Relaxed structures from a DFT study of tBuNH2 adsorbed on bare W(110)

They can include metastable forms and reference structures, such as a clean host or a free molecule. Learned potentials proposed many of the starting structures, and made any amorphous part.

A slab (C4H11NW64), relaxed in r2SCAN+rVV10 with the first 32 atoms held:
80
Lattice="10.9511 0 0 -3.6504 10.3248 0 0 0 28" pbc="T T F"
W 0.913 1.291 5
W 3.65 1.291 5
W 6.388 1.291 5
W 9.126 1.291 5
W 0 3.872 5
W 2.738 3.872 5
W 5.476 3.872 5
W 8.213 3.872 5
W -0.913 6.453 5
W 1.825 6.453 5
W 4.563 6.453 5
W 7.301 6.453 5
W -1.825 9.034 5
W 0.913 9.034 5
W 3.65 9.034 5
W 6.388 9.034 5
W 0 0 7.235
W 2.738 0 7.235
W 5.476 0 7.235
W 8.213 0 7.235
W -0.913 2.581 7.235
W 1.825 2.581 7.235
W 4.563 2.581 7.235
W 7.301 2.581 7.235
W -1.825 5.162 7.235
W 0.913 5.162 7.235
W 3.65 5.162 7.235
W 6.388 5.162 7.235
W -2.738 7.744 7.235
W 0 7.744 7.235
W 2.738 7.744 7.235
W 5.476 7.744 7.235
W 0.912 1.291 9.478
W 3.649 1.29 9.479
W 6.39 1.29 9.478
W 9.126 1.292 9.474
W -0.001 3.872 9.474
W 2.735 3.871 9.472
W 5.476 3.871 9.476
W 8.199 3.882 9.489
W 4.577 6.443 9.482
W -0.912 6.452 9.477
W 1.826 6.454 9.475
W 7.302 6.454 9.475
W -1.825 9.035 9.479
W 0.914 9.034 9.483
W 3.65 9.033 9.475
W 6.388 9.037 9.472
W -0.001 0.004 11.645
W -0.907 2.577 11.631
W 1.822 2.581 11.645
W 4.547 2.572 11.627
W 7.295 2.567 11.636
W -1.814 5.173 11.636
W 0.917 5.164 11.639
W 3.635 5.152 11.62
W 0.006 7.747 11.644
W 2.742 7.74 11.646
W -2.735 7.762 11.627
W 5.48 7.761 11.62
W 1.824 10.318 11.644
W 4.563 10.32 11.639
W 2.738 0 11.65
W 6.394 5.159 11.772
H 7.64 2.791 14.08
H 9.043 4.793 14.088
N 6.286 5.234 14.07
H 5.331 4.915 14.232
H 6.266 6.24 14.234
H 6.105 2.718 14.982
C 7.124 3.11 15
C 8.565 5.162 15.008
H 8.587 6.254 14.998
C 7.151 4.622 15.142
H 7.663 2.644 15.827
H 9.182 4.808 15.836
C 6.559 5.032 16.492
H 5.534 4.667 16.594
H 6.552 6.12 16.6
H 7.149 4.615 17.308

A slab (C4H11NW64), relaxed in r2SCAN+rVV10 with the first 32 atoms held:
80
Lattice="10.9511 0 0 -3.6504 10.3248 0 0 0 28" pbc="T T F"
W 0.913 1.291 5
W 3.65 1.291 5
W 6.388 1.291 5
W 9.126 1.291 5
W 0 3.872 5
W 2.738 3.872 5
W 5.476 3.872 5
W 8.213 3.872 5
W -0.913 6.453 5
W 1.825 6.453 5
W 4.563 6.453 5
W 7.301 6.453 5
W -1.825 9.034 5
W 0.913 9.034 5
W 3.65 9.034 5
W 6.388 9.034 5
W 0 0 7.235
W 2.738 0 7.235
W 5.476 0 7.235
W 8.213 0 7.235
W -0.913 2.581 7.235
W 1.825 2.581 7.235
W 4.563 2.581 7.235
W 7.301 2.581 7.235
W -1.825 5.162 7.235
W 0.913 5.162 7.235
W 3.65 5.162 7.235
W 6.388 5.162 7.235
W -2.738 7.744 7.235
W 0 7.744 7.235
W 2.738 7.744 7.235
W 5.476 7.744 7.235
W 0.912 1.29 9.48
W 3.651 1.289 9.477
W 6.389 1.291 9.472
W 9.125 1.29 9.479
W -0.002 3.871 9.474
W 2.737 3.872 9.477
W 5.463 3.884 9.487
W 8.211 3.872 9.474
W 1.84 6.444 9.485
W -0.911 6.453 9.473
W 4.564 6.453 9.475
W 7.303 6.452 9.476
W -1.825 9.032 9.482
W 0.912 9.033 9.476
W 3.648 9.037 9.472
W 6.388 9.035 9.477
W 0.002 0.003 11.65
W 8.212 0.006 11.639
W 1.816 2.568 11.633
W 4.557 2.556 11.619
W 7.299 2.575 11.637
W 10.035 2.581 11.645
W -1.82 5.163 11.638
W 0.897 5.15 11.623
W 6.399 5.167 11.639
W -2.729 7.747 11.64
W 0.004 7.74 11.646
W 2.74 7.758 11.623
W 5.482 7.758 11.621
W -0.912 10.32 11.649
W 1.826 10.323 11.644
W 3.653 5.172 11.778
H 6.284 5.575 14.049
N 3.541 5.052 14.073
H 3.452 4.043 14.194
H 2.601 5.412 14.242
H 4.755 7.517 14.263
H 5.902 4.006 14.815
C 5.851 5.09 14.941
C 4.43 5.573 15.174
C 4.363 7.09 15.192
H 3.335 7.445 15.308
H 6.49 5.377 15.778
H 4.958 7.48 16.018
H 3.931 3.914 16.489
C 3.896 5.006 16.491
H 2.862 5.319 16.658
H 4.496 5.363 17.329

A slab (C4H11NW64), relaxed in r2SCAN+rVV10 with the first 32 atoms held:
80
Lattice="10.9511 0 0 -3.6504 10.3248 0 0 0 28" pbc="T T F"
W 0.913 1.291 5
W 3.65 1.291 5
W 6.388 1.291 5
W 9.126 1.291 5
W 0 3.872 5
W 2.738 3.872 5
W 5.476 3.872 5
W 8.213 3.872 5
W -0.913 6.453 5
W 1.825 6.453 5
W 4.563 6.453 5
W 7.301 6.453 5
W -1.825 9.034 5
W 0.913 9.034 5
W 3.65 9.034 5
W 6.388 9.034 5
W 0 0 7.235
W 2.738 0 7.235
W 5.476 0 7.235
W 8.213 0 7.235
W -0.913 2.581 7.235
W 1.825 2.581 7.235
W 4.563 2.581 7.235
W 7.301 2.581 7.235
W -1.825 5.162 7.235
W 0.913 5.162 7.235
W 3.65 5.162 7.235
W 6.388 5.162 7.235
W -2.738 7.744 7.235
W 0 7.744 7.235
W 2.738 7.744 7.235
W 5.476 7.744 7.235
W 0.912 1.29 9.477
W 3.652 1.289 9.476
W 6.388 1.293 9.474
W 9.126 1.291 9.479
W -0.003 3.873 9.472
W 2.738 3.87 9.475
W 5.46 3.88 9.487
W 8.213 3.871 9.472
W 1.839 6.442 9.485
W -0.912 6.455 9.475
W 4.563 6.453 9.477
W 7.303 6.453 9.477
W -1.823 9.035 9.482
W 0.913 9.033 9.474
W 3.651 9.036 9.474
W 6.389 9.035 9.48
W 8.212 0.003 11.645
W 1.814 2.572 11.623
W 4.562 2.57 11.638
W 7.306 2.585 11.637
W 10.032 2.58 11.639
W -1.823 5.163 11.644
W 0.899 5.157 11.622
W 6.408 5.176 11.62
W -2.733 7.744 11.649
W 0.005 7.742 11.647
W 2.744 7.763 11.622
W 5.484 7.756 11.633
W -0.912 10.316 11.64
W 1.826 10.321 11.638
W 7.298 10.322 11.65
W 3.643 5.155 11.778
H 4.211 2.557 14.077
N 3.697 5.304 14.072
H 1.846 3.256 14.247
H 4.609 5.743 14.202
H 3.027 6.057 14.233
H 5.515 3.492 14.859
C 4.485 3.145 14.969
C 2.076 3.801 15.169
C 3.513 4.293 15.175
H 1.366 4.629 15.248
H 4.436 2.453 15.812
H 1.91 3.123 16.007
C 3.817 5.006 16.494
H 4.846 5.375 16.51
H 3.143 5.853 16.643
H 3.691 4.322 17.334

A slab (C4H11NW64), relaxed in r2SCAN+rVV10 with the first 32 atoms held:
80
Lattice="10.9511 0 0 -3.6504 10.3248 0 0 0 28" pbc="T T F"
W 0.913 1.291 5
W 3.65 1.291 5
W 6.388 1.291 5
W 9.126 1.291 5
W 0 3.872 5
W 2.738 3.872 5
W 5.476 3.872 5
W 8.213 3.872 5
W -0.913 6.453 5
W 1.825 6.453 5
W 4.563 6.453 5
W 7.301 6.453 5
W -1.825 9.034 5
W 0.913 9.034 5
W 3.65 9.034 5
W 6.388 9.034 5
W 0 0 7.235
W 2.738 0 7.235
W 5.476 0 7.235
W 8.213 0 7.235
W -0.913 2.581 7.235
W 1.825 2.581 7.235
W 4.563 2.581 7.235
W 7.301 2.581 7.235
W -1.825 5.162 7.235
W 0.913 5.162 7.235
W 3.65 5.162 7.235
W 6.388 5.162 7.235
W -2.738 7.744 7.235
W 0 7.744 7.235
W 2.738 7.744 7.235
W 5.476 7.744 7.235
W 0.912 1.29 9.48
W 3.651 1.289 9.477
W 6.389 1.291 9.472
W 9.125 1.29 9.479
W -0.002 3.871 9.474
W 2.737 3.872 9.477
W 5.463 3.884 9.487
W 8.211 3.872 9.475
W 1.84 6.444 9.485
W -0.911 6.453 9.473
W 4.564 6.453 9.475
W 7.303 6.451 9.476
W -1.825 9.032 9.482
W 0.912 9.033 9.476
W 3.648 9.037 9.472
W 6.388 9.035 9.477
W 0.002 0.003 11.65
W 8.212 0.007 11.639
W 1.816 2.568 11.632
W 4.557 2.555 11.618
W 7.299 2.575 11.638
W 10.035 2.581 11.645
W 0.897 5.15 11.623
W -1.82 5.163 11.637
W 6.399 5.168 11.64
W -2.728 7.747 11.64
W 0.004 7.74 11.647
W 2.74 7.757 11.624
W 5.482 7.759 11.62
W -0.912 10.32 11.649
W 1.826 10.323 11.644
W 3.652 5.171 11.777
H 6.27 5.641 14.031
N 3.549 5.034 14.072
H 3.487 4.022 14.188
H 2.6 5.368 14.247
H 4.674 7.534 14.271
H 5.947 4.057 14.796
C 5.862 5.137 14.925
C 4.428 5.573 15.172
C 4.311 7.087 15.203
H 3.273 7.405 15.336
H 6.5 5.443 15.756
H 4.903 7.491 16.025
H 3.995 3.887 16.474
C 3.922 4.977 16.487
H 2.88 5.253 16.664
H 4.517 5.346 17.324

A slab (C4H11NW64), relaxed in rev-vdW-DF2 with the first 32 atoms held:
80
Lattice="10.9873 0 0 -3.6624 10.3589 0 0 0 28.0924" pbc="T T F"
W 0.916 1.295 5.016
W 3.662 1.295 5.016
W 6.409 1.295 5.016
W 9.156 1.295 5.016
W 0 3.885 5.016
W 2.747 3.885 5.016
W 5.494 3.885 5.016
W 8.24 3.885 5.016
W -0.916 6.474 5.016
W 1.831 6.474 5.016
W 4.578 6.474 5.016
W 7.325 6.474 5.016
W -1.831 9.064 5.016
W 0.916 9.064 5.016
W 3.662 9.064 5.016
W 6.409 9.064 5.016
W 0 0 7.259
W 2.747 0 7.259
W 5.494 0 7.259
W 8.24 0 7.259
W -0.916 2.59 7.259
W 1.831 2.59 7.259
W 4.578 2.59 7.259
W 7.325 2.59 7.259
W -1.831 5.179 7.259
W 0.916 5.179 7.259
W 3.662 5.179 7.259
W 6.409 5.179 7.259
W -2.747 7.77 7.259
W 0 7.77 7.259
W 2.747 7.77 7.259
W 5.494 7.77 7.259
W 0.915 1.295 9.505
W 3.662 1.295 9.505
W 6.41 1.294 9.505
W 9.155 1.296 9.5
W -0.001 3.885 9.5
W 2.743 3.883 9.5
W 5.494 3.884 9.504
W 8.226 3.894 9.514
W -0.914 6.474 9.504
W 1.833 6.476 9.501
W 4.593 6.464 9.509
W 7.325 6.474 9.503
W -1.832 9.064 9.505
W 0.916 9.063 9.509
W 3.662 9.062 9.502
W 6.41 9.068 9.5
W -0.001 0.004 11.677
W 2.747 0 11.682
W -0.913 2.587 11.665
W 1.827 2.589 11.677
W 4.562 2.579 11.662
W 7.318 2.576 11.666
W -1.821 5.191 11.666
W 0.918 5.18 11.671
W 3.646 5.168 11.652
W -2.743 7.787 11.662
W 0.005 7.771 11.676
W 2.751 7.766 11.677
W 5.499 7.788 11.652
W 1.831 10.353 11.677
W 4.578 10.356 11.671
W 6.42 5.171 11.8
N 6.268 5.266 14.109
H 7.616 2.827 14.177
H 9.032 4.865 14.168
H 5.305 4.93 14.254
H 6.224 6.285 14.257
H 6.089 2.757 15.111
C 7.112 3.164 15.105
C 8.54 5.234 15.091
H 8.556 6.334 15.075
C 7.124 4.684 15.213
H 7.67 2.72 15.944
H 9.156 4.886 15.933
C 6.503 5.122 16.547
H 5.471 4.748 16.641
H 6.485 6.22 16.631
H 7.086 4.726 17.39

A slab (C4H11NW64), relaxed in vdW-DF2 with the first 32 atoms held:
80
Lattice="11.2424 0 0 -3.7475 10.5994 0 0 0 28.7448" pbc="T T F"
W 0.937 1.325 5.133
W 3.747 1.325 5.133
W 6.558 1.325 5.133
W 9.369 1.325 5.133
W 0 3.975 5.133
W 2.811 3.975 5.133
W 5.622 3.975 5.133
W 8.431 3.975 5.133
W -0.937 6.625 5.133
W 1.873 6.625 5.133
W 4.684 6.625 5.133
W 7.495 6.625 5.133
W -1.874 9.274 5.133
W 0.937 9.274 5.133
W 3.747 9.274 5.133
W 6.558 9.274 5.133
W 0 0 7.428
W 2.811 0 7.428
W 5.622 0 7.428
W 8.431 0 7.428
W -0.937 2.65 7.428
W 1.873 2.65 7.428
W 4.684 2.65 7.428
W 7.495 2.65 7.428
W -1.874 5.299 7.428
W 0.937 5.299 7.428
W 3.747 5.299 7.428
W 6.558 5.299 7.428
W -2.811 7.95 7.428
W 0 7.95 7.428
W 2.811 7.95 7.428
W 5.622 7.95 7.428
W 0.937 1.325 9.73
W 3.747 1.325 9.73
W 6.559 1.323 9.728
W 9.369 1.326 9.725
W -0.001 3.974 9.725
W 2.807 3.973 9.725
W 5.623 3.976 9.732
W 8.416 3.986 9.739
W -0.935 6.624 9.727
W 1.875 6.626 9.725
W 4.701 6.613 9.736
W 7.494 6.622 9.732
W -1.874 9.274 9.73
W 0.937 9.274 9.732
W 3.746 9.273 9.725
W 6.558 9.278 9.725
W 8.432 0 11.948
W -0.937 2.65 11.944
W 4.67 2.639 11.94
W 7.487 2.636 11.937
W -1.864 5.312 11.937
W 0.937 5.3 11.948
W 3.727 5.286 11.925
W -2.805 7.967 11.94
W 5.627 7.973 11.925
W 0 0.005 11.953
W 2.811 0 11.958
W 1.869 2.648 11.953
W 2.816 7.946 11.952
W 0.005 7.95 11.951
W 1.875 10.594 11.951
W 6.575 5.287 12.094
N 6.337 5.453 14.512
H 5.369 5.14 14.621
H 6.299 6.469 14.624
H 7.633 2.987 14.778
H 9.099 5.067 14.783
H 6.082 2.974 15.634
H 8.58 6.534 15.631
C 7.105 3.361 15.659
C 7.125 4.899 15.712
C 8.564 5.44 15.661
H 7.603 2.955 16.542
H 9.113 5.114 16.547
H 5.383 5.037 17.036
C 6.416 5.395 16.996
H 6.404 6.488 17.039
H 6.936 5.027 17.884
